Relaxed structures: P6/mmm ZrB2(0001) on P63mc AlN(0001)A

4 cells of ZrB2(0001) on 4 of AlN(0001)A, with [2-1-10] along [11-20]; the film is strained by −2.0% and −2.0% in the plane and +1.5% along its normal. The learned potential PET-MAD placed the film on the substrate, for up to three pairs of terminations. DFT then relaxed up to 6 Å on each side of the interface, with the rest of the substrate held and the rest of the film rigid, and the same atoms of each slab alone.

The interface (36 Al, 32 B, 36 N and 16 Zr atoms), relaxed in r2SCAN+rVV10:
120
Lattice="6.2031 0 0 -3.1016 5.3721 0 0 0 50.4" pbc="T T F"
N 1.55 0.866 7.456
N -0.026 3.592 7.456
N 3.122 3.594 7.453
Al -1.552 4.475 7.903
Al 0.213 1.912 7.989
Al 2.885 1.915 7.988
Al 1.548 4.227 7.988
N -0.023 1.776 9.844
N 3.123 1.777 9.842
N 1.55 4.501 9.842
N -1.551 4.476 9.871
Al 1.55 0.866 10.417
Al 4.651 0.894 10.443
Al -0.026 3.595 10.417
Al 3.126 3.595 10.417
N 1.551 0.895 12.314
N 4.652 0.895 12.314
N 0 3.581 12.314
N 3.102 3.581 12.314
Al 0 1.791 12.903
Al 3.102 1.791 12.903
Al -1.551 4.477 12.903
Al 1.551 4.477 12.903
N 0 1.791 14.8
N 3.102 1.791 14.8
N -1.551 4.477 14.8
N 1.551 4.477 14.8
Al 1.551 0.895 15.389
Al 4.652 0.895 15.389
Al 0 3.581 15.389
Al 3.102 3.581 15.389
N 1.551 0.895 17.286
N 4.652 0.895 17.286
N 0 3.581 17.286
N 3.102 3.581 17.286
Al 0 1.791 17.875
Al 3.102 1.791 17.875
Al -1.551 4.477 17.875
Al 1.551 4.477 17.875
N 0 1.791 19.772
N 3.102 1.791 19.772
N -1.551 4.477 19.772
N 1.551 4.477 19.772
Al 1.551 0.895 20.361
Al 4.652 0.895 20.361
Al 0 3.581 20.361
Al 3.102 3.581 20.361
N 1.551 0.895 22.258
N 4.652 0.895 22.258
N 0 3.581 22.258
N 3.102 3.581 22.258
Al 0 1.791 22.846
Al 3.102 1.791 22.846
Al -1.551 4.477 22.846
Al 1.551 4.477 22.846
N 3.102 1.796 24.742
N -1.555 4.474 24.742
N 1.555 4.474 24.742
N 0 1.79 24.763
Al 1.564 0.887 25.324
Al 4.639 0.887 25.324
Al 0 3.597 25.325
Al 3.101 3.581 25.351
N 1.568 0.885 27.218
N 4.635 0.885 27.219
N 0 3.601 27.219
N 3.101 3.581 27.27
Al 0 1.79 27.678
Al 3.101 1.78 27.885
Al -1.542 4.481 27.885
Al 1.541 4.481 27.884
N 0.001 1.788 29.496
Zr 1.547 0.896 30.543
Zr 4.651 0.898 30.541
Zr -0.004 3.579 30.54
Zr 3.099 3.582 30.614
B -0.004 0.008 32.327
B 3.097 0.001 32.334
B 3.097 1.791 32.338
B -1.549 2.684 32.323
B 1.541 2.684 32.327
B -1.554 4.479 32.338
B 1.545 4.479 32.334
B -0.004 1.792 32.386
Zr 1.546 0.896 34.148
Zr 4.647 0.896 34.148
Zr -0.004 3.583 34.148
Zr 3.096 3.583 34.121
B 3.096 0.002 35.924
B 6.198 0.002 35.924
B -0.005 1.792 35.924
B 3.097 1.792 35.924
B 1.546 2.688 35.924
B 4.647 2.688 35.924
B -1.556 4.478 35.924
B 1.546 4.478 35.924
Zr 1.546 0.897 37.723
Zr 4.647 0.897 37.723
Zr -0.005 3.583 37.723
Zr 3.096 3.583 37.723
B 3.096 0 39.511
B 6.197 0 39.511
B -0.006 1.791 39.512
B 3.096 1.791 39.512
B 1.545 2.686 39.511
B 4.647 2.686 39.511
B -1.556 4.477 39.512
B 1.545 4.477 39.512
Zr 1.545 0.895 41.317
Zr 4.646 0.895 41.317
Zr -0.006 3.581 41.317
Zr 3.096 3.581 41.317
B -0.006 1.789 42.999
B 3.095 1.789 42.999
B 1.547 2.685 42.998
B 4.649 2.685 42.998
B -1.557 4.475 42.999
B 1.545 4.475 42.999
B -0.004 5.371 42.998
B 3.098 5.371 42.998

The strained slab of P6/mmm ZrB2(0001) alone (32 B and 16 Zr atoms), relaxed in r2SCAN+rVV10:
48
Lattice="6.2031 0 0 -3.1016 5.3721 0 0 0 25.6" pbc="T T F"
Zr 1.547 0.895 6.62
Zr 4.649 0.895 6.62
Zr -0.003 3.581 6.62
Zr 3.098 3.581 6.619
B 3.098 0 8.338
B 6.2 0 8.337
B -0.003 1.79 8.338
B 3.099 1.791 8.337
B 1.547 2.686 8.337
B 4.649 2.686 8.337
B -1.554 4.476 8.337
B 1.548 4.477 8.337
Zr 1.548 0.895 10.134
Zr 4.65 0.895 10.134
Zr -0.003 3.581 10.134
Zr 3.099 3.582 10.134
B 3.099 0 11.924
B 6.2 0 11.924
B -0.003 1.791 11.924
B 3.099 1.791 11.924
B 1.548 2.686 11.924
B 4.65 2.686 11.924
B -1.554 4.477 11.924
B 1.548 4.477 11.924
Zr 1.548 0.896 13.723
Zr 4.649 0.896 13.723
Zr -0.003 3.582 13.723
Zr 3.099 3.582 13.723
B -0.003 1.79 15.512
B 3.098 1.79 15.512
B 1.548 2.685 15.512
B 4.649 2.685 15.512
B -1.554 4.476 15.512
B 1.548 4.476 15.512
B -0.003 5.371 15.512
B 3.098 5.371 15.512
Zr 1.547 0.894 17.317
Zr 4.649 0.894 17.317
Zr -0.004 3.58 17.317
Zr 3.098 3.58 17.317
B -0.004 1.788 18.999
B 3.098 1.788 18.999
B 1.549 2.683 18.998
B 4.651 2.683 18.998
B -1.555 4.474 18.999
B 1.547 4.474 18.999
B -0.002 5.37 18.998
B 3.1 5.37 18.998

The interface (36 Al, 32 B, 36 N and 16 Zr atoms), relaxed in r2SCAN+rVV10:
120
Lattice="6.2031 0 0 -3.1016 5.3721 0 0 0 50.4" pbc="T T F"
Al 4.652 2.683 7.428
N 4.652 1.018 8.269
N -0.111 3.517 8.273
N 3.21 3.516 8.272
N 1.548 0.893 8.514
Al 1.549 4.474 8.671
Al 0.085 1.739 9.03
Al 3.015 1.738 9.029
Al -1.552 4.575 9.029
N 1.549 4.475 10.687
N -0.009 1.795 10.893
N 3.11 1.794 10.893
N -1.552 4.465 10.893
Al 1.55 0.893 11.447
Al 4.651 0.88 11.43
Al 0.01 3.589 11.429
Al 3.088 3.586 11.427
N 1.551 0.895 13.323
N 4.652 0.895 13.323
N 0 3.581 13.323
N 3.102 3.581 13.323
Al 0 1.791 13.912
Al 3.102 1.791 13.912
Al -1.551 4.477 13.912
Al 1.551 4.477 13.912
N 0 1.791 15.809
N 3.102 1.791 15.809
N -1.551 4.477 15.809
N 1.551 4.477 15.809
Al 1.551 0.895 16.398
Al 4.652 0.895 16.398
Al 0 3.581 16.398
Al 3.102 3.581 16.398
N 1.551 0.895 18.295
N 4.652 0.895 18.295
N 0 3.581 18.295
N 3.102 3.581 18.295
Al 0 1.791 18.884
Al 3.102 1.791 18.884
Al -1.551 4.477 18.884
Al 1.551 4.477 18.884
N 0 1.791 20.781
N 3.102 1.791 20.781
N -1.551 4.477 20.781
N 1.551 4.477 20.781
Al 1.551 0.895 21.369
Al 4.652 0.895 21.369
Al 0 3.581 21.369
Al 3.102 3.581 21.369
N 1.551 0.895 23.267
N 4.652 0.895 23.267
N 0 3.581 23.267
N 3.102 3.581 23.267
Al -0.013 1.798 23.854
Al 3.114 1.798 23.854
Al -1.551 4.462 23.854
Al 1.551 4.477 23.86
N 1.551 4.476 25.75
N -0.018 1.801 25.755
N 3.12 1.801 25.755
N -1.551 4.455 25.755
Al 1.551 0.895 26.195
Al 4.653 0.861 26.397
Al 0.03 3.598 26.397
Al 3.072 3.598 26.397
N 1.551 0.896 28.054
N 4.652 0.918 28.29
N -0.019 3.57 28.29
N 3.122 3.57 28.291
Al 0.032 1.772 28.533
Al 3.069 1.771 28.532
Al -1.55 4.515 28.532
Zr 4.651 0.869 30.627
Zr 0.022 3.596 30.627
Zr 3.076 3.597 30.619
Zr 1.549 0.896 30.81
B 4.65 2.688 32.432
B -0.01 1.796 32.468
B 3.107 1.797 32.469
B 1.549 2.698 32.462
B -1.553 4.469 32.469
B 1.548 4.478 32.464
B 0.007 5.368 32.463
B 3.09 5.368 32.462
Zr 1.548 0.897 34.27
Zr 4.65 0.898 34.273
Zr -0.003 3.582 34.273
Zr 3.099 3.583 34.273
B 3.099 0.002 36.047
B 6.2 0.002 36.047
B -0.003 1.792 36.047
B 3.099 1.792 36.047
B 1.548 2.688 36.047
B 4.649 2.688 36.047
B -1.554 4.479 36.047
B 1.548 4.479 36.047
Zr 1.548 0.897 37.847
Zr 4.649 0.897 37.847
Zr -0.003 3.583 37.847
Zr 3.099 3.583 37.847
B 3.098 0 39.635
B 6.2 0 39.635
B -0.003 1.791 39.636
B 3.098 1.791 39.636
B 1.547 2.686 39.635
B 4.649 2.686 39.635
B -1.554 4.477 39.636
B 1.547 4.477 39.636
Zr 1.547 0.895 41.441
Zr 4.649 0.895 41.441
Zr -0.004 3.582 41.441
Zr 3.098 3.582 41.441
B -0.004 1.789 43.123
B 3.098 1.789 43.123
B 1.549 2.685 43.122
B 4.651 2.685 43.122
B -1.555 4.475 43.123
B 1.547 4.475 43.123
B -0.002 5.371 43.122
B 3.1 5.371 43.122

The interface (36 Al, 32 B, 36 N and 16 Zr atoms), relaxed in r2SCAN+rVV10:
120
Lattice="6.2031 0 0 -3.1016 5.3721 0 0 0 50.4" pbc="T T F"
N 1.55 0.866 7.583
N -0.026 3.592 7.583
N 3.122 3.594 7.58
Al -1.552 4.475 8.03
Al 0.213 1.912 8.116
Al 2.885 1.915 8.115
Al 1.548 4.227 8.115
N -0.023 1.776 9.971
N 3.123 1.777 9.969
N -1.551 4.476 9.999
N 1.55 4.501 9.969
Al 1.55 0.866 10.545
Al -0.026 3.595 10.545
Al 3.126 3.595 10.545
Al 4.651 0.894 10.571
N 1.551 0.895 12.442
N 4.652 0.895 12.442
N 0 3.581 12.442
N 3.102 3.581 12.442
Al 0 1.791 13.03
Al 3.102 1.791 13.03
Al -1.551 4.477 13.03
Al 1.551 4.477 13.03
N 0 1.791 14.928
N 3.102 1.791 14.928
N -1.551 4.477 14.928
N 1.551 4.477 14.928
Al 1.551 0.895 15.516
Al 4.652 0.895 15.516
Al 0 3.581 15.516
Al 3.102 3.581 15.516
N 1.551 0.895 17.413
N 4.652 0.895 17.413
N 0 3.581 17.413
N 3.102 3.581 17.413
Al 0 1.791 18.002
Al 3.102 1.791 18.002
Al -1.551 4.477 18.002
Al 1.551 4.477 18.002
N 0 1.791 19.899
N 3.102 1.791 19.899
N -1.551 4.477 19.899
N 1.551 4.477 19.899
Al 1.551 0.895 20.488
Al 4.652 0.895 20.488
Al 0 3.581 20.488
Al 3.102 3.581 20.488
N 1.551 0.895 22.385
N 4.652 0.895 22.385
N 0 3.581 22.385
N 3.102 3.581 22.385
Al 0 1.791 22.974
Al 3.102 1.791 22.974
Al -1.551 4.477 22.974
Al 1.551 4.477 22.974
N 0.005 1.793 24.903
N 3.11 1.795 24.869
N -1.565 4.468 24.855
N 1.559 4.481 24.869
Al 1.579 0.875 25.438
Al -0.004 3.615 25.438
Al 4.641 0.888 25.469
Al 3.098 3.579 25.491
N 1.599 0.859 27.316
N -0.007 3.639 27.316
N 4.663 0.901 27.388
N 3.085 3.572 27.406
Al 0.049 1.817 27.692
Al 3.107 1.772 28.024
Al -1.557 4.472 28.026
Al 1.536 4.489 28.025
N 0.423 2.034 29.466
B 1.506 2.66 30.17
B 2.945 1.645 30.302
B -1.765 4.351 30.316
B 1.346 4.414 30.299
B -0.215 5.246 30.298
B -0.423 1.542 30.448
B 4.348 2.608 30.421
B 2.884 5.146 30.426
Zr 4.437 0.77 32.127
Zr 1.345 0.746 32.15
Zr 2.853 3.436 32.158
Zr -0.234 3.475 32.15
B -0.225 1.66 33.933
B 2.874 1.66 33.93
B 1.321 2.551 33.93
B 4.43 2.553 33.929
B -1.779 4.345 33.923
B 1.325 4.343 33.929
B -0.227 5.24 33.928
B 2.877 5.243 33.93
Zr 1.324 0.763 35.713
Zr 4.426 0.763 35.713
Zr -0.226 3.449 35.713
Zr 2.875 3.449 35.713
B -0.227 1.659 37.513
B 2.875 1.659 37.513
B 1.324 2.554 37.513
B 4.426 2.554 37.513
B -1.777 4.345 37.513
B 1.324 4.345 37.513
B -0.226 5.24 37.513
B 2.875 5.24 37.513
Zr 1.323 0.762 39.295
Zr 4.425 0.762 39.295
Zr -0.228 3.448 39.295
Zr 2.874 3.448 39.295
B -0.228 1.657 41.109
B 2.874 1.657 41.109
B 1.322 2.551 41.109
B 4.424 2.551 41.109
B -1.779 4.343 41.109
B 1.323 4.343 41.109
B -0.229 5.237 41.109
B 2.873 5.237 41.109
Zr 1.322 0.764 42.835
Zr 4.423 0.764 42.835
Zr -0.229 3.45 42.835
Zr 2.872 3.45 42.835

The strained slab of P6/mmm ZrB2(0001) alone (32 B and 16 Zr atoms), relaxed in r2SCAN+rVV10:
48
Lattice="6.2031 0 0 -3.1016 5.3721 0 0 0 25.6" pbc="T T F"
B -0.219 1.658 6.591
B 2.882 1.659 6.59
B 1.327 2.557 6.591
B 4.429 2.557 6.591
B -1.77 4.345 6.59
B 1.332 4.345 6.59
B -0.223 5.244 6.591
B 2.879 5.243 6.591
Zr 1.33 0.765 8.265
Zr 4.432 0.765 8.264
Zr -0.221 3.451 8.264
Zr 2.881 3.451 8.265
B -0.22 1.661 10.084
B 2.881 1.661 10.084
B 1.33 2.557 10.084
B 4.431 2.557 10.084
B -1.771 4.347 10.084
B 1.33 4.347 10.084
B -0.221 5.243 10.084
B 2.88 5.243 10.084
Zr 1.33 0.766 11.878
Zr 4.432 0.766 11.878
Zr -0.221 3.452 11.878
Zr 2.881 3.452 11.878
B -0.221 1.661 13.678
B 2.881 1.661 13.678
B 1.33 2.557 13.678
B 4.432 2.557 13.678
B -1.772 4.347 13.678
B 1.33 4.347 13.678
B -0.221 5.243 13.678
B 2.881 5.243 13.678
Zr 1.329 0.765 15.46
Zr 4.43 0.765 15.46
Zr -0.222 3.451 15.46
Zr 2.88 3.451 15.46
B -0.222 1.66 17.274
B 2.879 1.66 17.274
B 1.328 2.554 17.274
B 4.429 2.554 17.274
B -1.773 4.346 17.274
B 1.329 4.346 17.274
B -0.223 5.24 17.274
B 2.879 5.24 17.274
Zr 1.327 0.767 19
Zr 4.429 0.767 19
Zr -0.224 3.453 19
Zr 2.878 3.453 19
